Relaxed structures: CaMgHf2P4

One point defect at a time was put into CaMgHf2P4: Ca-on-Mg antisite; Mg-on-Hf antisite; Ca-on-Hf antisite. The perfect cell has 64 atoms. Its lattice was held, and the atoms relaxed.

CaMgHf2P4 (P4/mmm), relaxed in r2SCAN:
{"group": "P4/mmm", "cell": {"a": 5.382, "c": 5.334}, "sites": [["Ca", "1b", 0, 0, 0.5], ["Hf", "2f", 0, 0.5, 0], ["Mg", "1d", 0.5, 0.5, 0.5], ["P", "1a", 0, 0, 0], ["P", "1c", 0.5, 0.5, 0], ["P", "2e", 0, 0.5, 0.5]]}

CaMgHf2P4 (P4/mmm), relaxed in r2SCAN+D3(BJ):
{"group": "P4/mmm", "cell": {"a": 5.352, "c": 5.308}, "sites": [["Ca", "1b", 0, 0, 0.5], ["Hf", "2f", 0, 0.5, 0], ["Mg", "1d", 0.5, 0.5, 0.5], ["P", "1a", 0, 0, 0], ["P", "1c", 0.5, 0.5, 0], ["P", "2e", 0, 0.5, 0.5]]}

A neutral Ca-on-Mg antisite in CaMgHf2P4 (P4/mmm), 64-atom cell, relaxed in r2SCAN:
{"group": "I4/mmm", "cell": {"a": 10.765, "c": 21.334}, "sites": [["Ca", "2a", 0, 0, 0], ["Ca", "8f", 0.25, 0.25, 0.25], ["Ca", "8h", 0.2496, 0.2496, 0.5], ["Hf", "16n", 0, 0.25, 0.3751], ["Hf", "16n", 0, 0.2509, 0.1255], ["Mg", "2b", 0, 0, 0.5], ["Mg", "4c", 0, 0.5, 0], ["Mg", "4d", 0, 0.5, 0.25], ["Mg", "4e", 0, 0, 0.2516], ["P", "4e", 0, 0, 0.1289], ["P", "4e", 0, 0, 0.3754], ["P", "8g", 0, 0.5, 0.1256], ["P", "8i", 0, 0.2581, 0], ["P", "8j", 0, 0.2491, 0.5], ["P", "16m", 0.2499, 0.2499, 0.375], ["P", "16n", 0, 0.2502, 0.2502]]}

A neutral Ca-on-Mg antisite in CaMgHf2P4 (P4/mmm), 64-atom cell, relaxed in PBE:
{"group": "I4/mmm", "cell": {"a": 10.773, "c": 21.394}, "sites": [["Ca", "2b", 0, 0, 0.5], ["Ca", "8f", 0.25, 0.25, 0.25], ["Ca", "8h", 0.2496, 0.2496, 0], ["Hf", "16n", 0, 0.25, 0.125], ["Hf", "16n", 0, 0.2508, 0.3747], ["Mg", "2a", 0, 0, 0], ["Mg", "4c", 0, 0.5, 0], ["Mg", "4d", 0, 0.5, 0.25], ["Mg", "4e", 0, 0, 0.2482], ["P", "4e", 0, 0, 0.1245], ["P", "4e", 0, 0, 0.3712], ["P", "8g", 0, 0.5, 0.1256], ["P", "8i", 0, 0.2492, 0], ["P", "8j", 0, 0.2581, 0.5], ["P", "16m", 0.2499, 0.2499, 0.125], ["P", "16n", 0, 0.2501, 0.2498]]}

A neutral Ca-on-Mg antisite in CaMgHf2P4 (P4/mmm), 64-atom cell, relaxed in r2SCAN+D3(BJ):
{"group": "I4/mmm", "cell": {"a": 10.704, "c": 21.232}, "sites": [["Ca", "2b", 0, 0, 0.5], ["Ca", "8f", 0.25, 0.25, 0.25], ["Ca", "8h", 0.2496, 0.2496, 0], ["Hf", "16n", 0, 0.25, 0.1249], ["Hf", "16n", 0, 0.2509, 0.3746], ["Mg", "2a", 0, 0, 0], ["Mg", "4c", 0, 0.5, 0], ["Mg", "4d", 0, 0.5, 0.25], ["Mg", "4e", 0, 0, 0.2483], ["P", "4e", 0, 0, 0.1245], ["P", "4e", 0, 0, 0.3711], ["P", "8g", 0, 0.5, 0.1256], ["P", "8i", 0, 0.2492, 0], ["P", "8j", 0, 0.2581, 0.5], ["P", "16m", 0.2499, 0.2499, 0.125], ["P", "16n", 0, 0.2501, 0.2498]]}

A neutral Mg-on-Hf antisite in CaMgHf2P4 (P4/mmm), 64-atom cell, relaxed in r2SCAN:
{"group": "Immm", "cell": {"a": 10.765, "b": 10.765, "c": 21.334}, "sites": [["Ca", "8l", 0, 0.2499, 0.3751], ["Ca", "8l", 0, 0.2512, 0.1248], ["Hf", "2a", 0, 0, 0], ["Hf", "2b", 0, 0.5, 0.5], ["Hf", "2c", 0, 0, 0.5], ["Hf", "4i", 0, 0, 0.2498], ["Hf", "4j", 0, 0.5, 0.2492], ["Hf", "8k", 0.25, 0.25, 0.25], ["Hf", "8n", 0.2489, 0.2517, 0], ["Mg", "2d", 0, 0.5, 0], ["Mg", "8m", 0.2488, 0.5, 0.1246], ["Mg", "8m", 0.2498, 0, 0.1244], ["P", "4e", 0.2499, 0, 0], ["P", "4f", 0.2456, 0, 0.5], ["P", "4g", 0, 0.2435, 0], ["P", "4h", 0, 0.25, 0.5], ["P", "4i", 0, 0, 0.1263], ["P", "4i", 0, 0, 0.3746], ["P", "4j", 0, 0.5, 0.1309], ["P", "4j", 0, 0.5, 0.3763], ["P", "8l", 0, 0.2492, 0.2502], ["P", "8m", 0.2495, 0, 0.2493], ["P", "16o", 0.2499, 0.2501, 0.1252]]}

A neutral Mg-on-Hf antisite in CaMgHf2P4 (P4/mmm), 64-atom cell, relaxed in PBE:
{"group": "Immm", "cell": {"a": 10.773, "b": 10.773, "c": 21.394}, "sites": [["Ca", "8l", 0, 0.2499, 0.3751], ["Ca", "8l", 0, 0.2511, 0.1248], ["Hf", "2a", 0, 0, 0], ["Hf", "2b", 0, 0.5, 0.5], ["Hf", "2c", 0, 0, 0.5], ["Hf", "4i", 0, 0, 0.2499], ["Hf", "4j", 0, 0.5, 0.2495], ["Hf", "8k", 0.25, 0.25, 0.25], ["Hf", "8n", 0.2492, 0.2513, 0], ["Mg", "2d", 0, 0.5, 0], ["Mg", "8m", 0.2489, 0.5, 0.1246], ["Mg", "8m", 0.2496, 0, 0.1245], ["P", "4e", 0.2499, 0, 0], ["P", "4f", 0.2459, 0, 0.5], ["P", "4g", 0, 0.2439, 0], ["P", "4h", 0, 0.25, 0.5], ["P", "4i", 0, 0, 0.1261], ["P", "4i", 0, 0, 0.3746], ["P", "4j", 0, 0.5, 0.1306], ["P", "4j", 0, 0.5, 0.3762], ["P", "8l", 0, 0.2493, 0.2502], ["P", "8m", 0.2496, 0, 0.2493], ["P", "16o", 0.2499, 0.2501, 0.1252]]}

A neutral Mg-on-Hf antisite in CaMgHf2P4 (P4/mmm), 64-atom cell, relaxed in r2SCAN+D3(BJ):
{"group": "Immm", "cell": {"a": 10.704, "b": 10.704, "c": 21.232}, "sites": [["Ca", "8l", 0, 0.2488, 0.3753], ["Ca", "8l", 0, 0.2501, 0.1249], ["Hf", "2a", 0, 0, 0], ["Hf", "2b", 0, 0.5, 0.5], ["Hf", "2d", 0, 0.5, 0], ["Hf", "4i", 0, 0, 0.2508], ["Hf", "4j", 0, 0.5, 0.2502], ["Hf", "8k", 0.25, 0.25, 0.25], ["Hf", "8n", 0.2489, 0.2483, 0.5], ["Mg", "2c", 0, 0, 0.5], ["Mg", "8m", 0.2488, 0, 0.3754], ["Mg", "8m", 0.2497, 0.5, 0.3756], ["P", "4e", 0.2499, 0.5, 0.5], ["P", "4f", 0.2461, 0.5, 0], ["P", "4g", 0, 0.25, 0], ["P", "4h", 0, 0.2559, 0.5], ["P", "4i", 0, 0, 0.1238], ["P", "4i", 0, 0, 0.3695], ["P", "4j", 0, 0.5, 0.1254], ["P", "4j", 0, 0.5, 0.3738], ["P", "8l", 0, 0.2507, 0.2498], ["P", "8m", 0.2496, 0.5, 0.2506], ["P", "16o", 0.2499, 0.2499, 0.3748]]}

A neutral Ca-on-Hf antisite in CaMgHf2P4 (P4/mmm), 64-atom cell, relaxed in r2SCAN:
{"group": "Immm", "cell": {"a": 10.765, "b": 10.765, "c": 21.334}, "sites": [["Ca", "2d", 0, 0.5, 0], ["Ca", "8l", 0, 0.2497, 0.3753], ["Ca", "8l", 0, 0.2509, 0.1253], ["Hf", "2a", 0, 0, 0], ["Hf", "2b", 0, 0.5, 0.5], ["Hf", "2c", 0, 0, 0.5], ["Hf", "4i", 0, 0, 0.2499], ["Hf", "4j", 0, 0.5, 0.2519], ["Hf", "8k", 0.25, 0.25, 0.25], ["Hf", "8n", 0.2499, 0.2503, 0], ["Mg", "8m", 0.2488, 0.5, 0.125], ["Mg", "8m", 0.2491, 0, 0.1245], ["P", "4e", 0.25, 0.5, 0.5], ["P", "4f", 0.2409, 0, 0.5], ["P", "4g", 0, 0.2396, 0], ["P", "4h", 0, 0.2503, 0.5], ["P", "4i", 0, 0, 0.1263], ["P", "4i", 0, 0, 0.3744], ["P", "4j", 0, 0.5, 0.1349], ["P", "4j", 0, 0.5, 0.3772], ["P", "8l", 0, 0.2489, 0.2506], ["P", "8m", 0.2493, 0, 0.249], ["P", "16o", 0.25, 0.2501, 0.1252]]}

A neutral Ca-on-Hf antisite in CaMgHf2P4 (P4/mmm), 64-atom cell, relaxed in PBE:
{"group": "Immm", "cell": {"a": 10.773, "b": 10.773, "c": 21.394}, "sites": [["Ca", "2c", 0, 0, 0.5], ["Ca", "8l", 0, 0.2492, 0.3747], ["Ca", "8l", 0, 0.2503, 0.1247], ["Hf", "2a", 0, 0, 0], ["Hf", "2b", 0, 0.5, 0.5], ["Hf", "2d", 0, 0.5, 0], ["Hf", "4i", 0, 0, 0.2478], ["Hf", "4j", 0, 0.5, 0.2499], ["Hf", "8k", 0.25, 0.25, 0.25], ["Hf", "8n", 0.2499, 0.25, 0], ["Mg", "8m", 0.2488, 0, 0.375], ["Mg", "8m", 0.249, 0.5, 0.3755], ["P", "4e", 0.2499, 0.5, 0.5], ["P", "4f", 0.2412, 0.5, 0], ["P", "4g", 0, 0.2497, 0], ["P", "4h", 0, 0.2598, 0.5], ["P", "4i", 0, 0, 0.1229], ["P", "4i", 0, 0, 0.3652], ["P", "4j", 0, 0.5, 0.1255], ["P", "4j", 0, 0.5, 0.3739], ["P", "8l", 0, 0.251, 0.2494], ["P", "8m", 0.2494, 0.5, 0.2509], ["P", "16o", 0.25, 0.25, 0.3748]]}

A neutral Ca-on-Hf antisite in CaMgHf2P4 (P4/mmm), 64-atom cell, relaxed in r2SCAN+D3(BJ):
{"group": "Immm", "cell": {"a": 10.704, "b": 10.704, "c": 21.232}, "sites": [["Ca", "2c", 0, 0, 0.5], ["Ca", "8l", 0, 0.2491, 0.3748], ["Ca", "8l", 0, 0.2503, 0.1247], ["Hf", "2a", 0, 0, 0], ["Hf", "2b", 0, 0.5, 0.5], ["Hf", "2d", 0, 0.5, 0], ["Hf", "4i", 0, 0, 0.248], ["Hf", "4j", 0, 0.5, 0.2501], ["Hf", "8k", 0.25, 0.25, 0.25], ["Hf", "8n", 0.2499, 0.2497, 0.5], ["Mg", "8m", 0.2488, 0, 0.375], ["Mg", "8m", 0.2491, 0.5, 0.3755], ["P", "4e", 0.25, 0, 0], ["P", "4f", 0.2413, 0.5, 0], ["P", "4g", 0, 0.2497, 0], ["P", "4h", 0, 0.2599, 0.5], ["P", "4i", 0, 0, 0.1229], ["P", "4i", 0, 0, 0.3654], ["P", "4j", 0, 0.5, 0.1255], ["P", "4j", 0, 0.5, 0.3738], ["P", "8l", 0, 0.251, 0.2494], ["P", "8m", 0.2493, 0.5, 0.2509], ["P", "16o", 0.25, 0.2499, 0.3748]]}
